Relaxed point defects in SnGe4 (I41/a)

Each is one defect in a periodic cell, named by the atoms that it adds and removes. Nearby atoms may have rearranged, and its site needn't be the most stable one. Unless it was free, the lattice is the bulk crystal's, which may come from another functional.

One Ge vacancy (Ge39Sn10, charge -1, atomic moments summing to 0.6 μB), loosely relaxed in r2SCAN+rVV10:
49
Lattice="0 9.2135 -5.8422 9.2135 0 -5.8422 -4.6068 -4.6068 -8.7633" pbc="T T T"
Ge 3.612 1.922 -17.407
Ge 5.603 2.739 -16.214
Ge 1.877 0.966 -15.956
Sn -0.042 4.749 -15.95
Ge 2.736 -0.987 -14.696
Sn 4.575 4.612 -14.65
Ge 0.936 2.741 -14.491
Sn -4.237 4.745 -14.224
Ge 0.953 -1.886 -13.257
Ge -1.006 1.952 -13.208
Sn 4.662 -0.085 -13.138
Ge 6.485 5.574 -13.091
Ge 2.731 3.637 -13.049
Ge -2.136 3.901 -12.027
Ge 5.733 -2.213 -11.882
Ge 7.34 3.64 -11.792
Ge 1.872 5.601 -11.773
Ge 1.858 -3.647 -11.741
Sn -0.034 0.007 -11.675
Ge 3.683 1.852 -11.588
Ge 5.605 7.332 -11.579
Ge 3.723 -2.682 -10.444
Ge 5.608 2.703 -10.305
Sn -0.118 4.618 -10.343
Ge 3.65 6.522 -10.317
Ge 1.898 0.949 -10.156
Ge 7.386 8.298 -10.165
Ge -1.819 -1.063 -10.071
Ge 2.736 -1.001 -8.886
Ge -2.714 0.936 -8.892
Ge 6.557 0.923 -8.84
Sn 4.604 4.611 -8.76
Ge 2.755 8.269 -8.786
Ge 0.913 2.727 -8.729
Ge -0.943 6.534 -8.663
Ge -1.319 -2.864 -8.31
Ge 0.906 -1.959 -7.515
Ge -0.963 1.849 -7.414
Sn 4.616 -0.017 -7.331
Ge 8.348 1.8 -7.322
Ge 0.952 7.409 -7.33
Ge 2.684 3.636 -7.25
Sn 0.047 -0.059 -5.858
Ge 1.892 5.588 -5.936
Ge 3.626 1.877 -5.762
Ge -1.924 -1.034 -4.403
Sn -0.007 4.629 -4.373
Ge 1.885 0.962 -4.274
Ge 0.984 2.743 -2.789
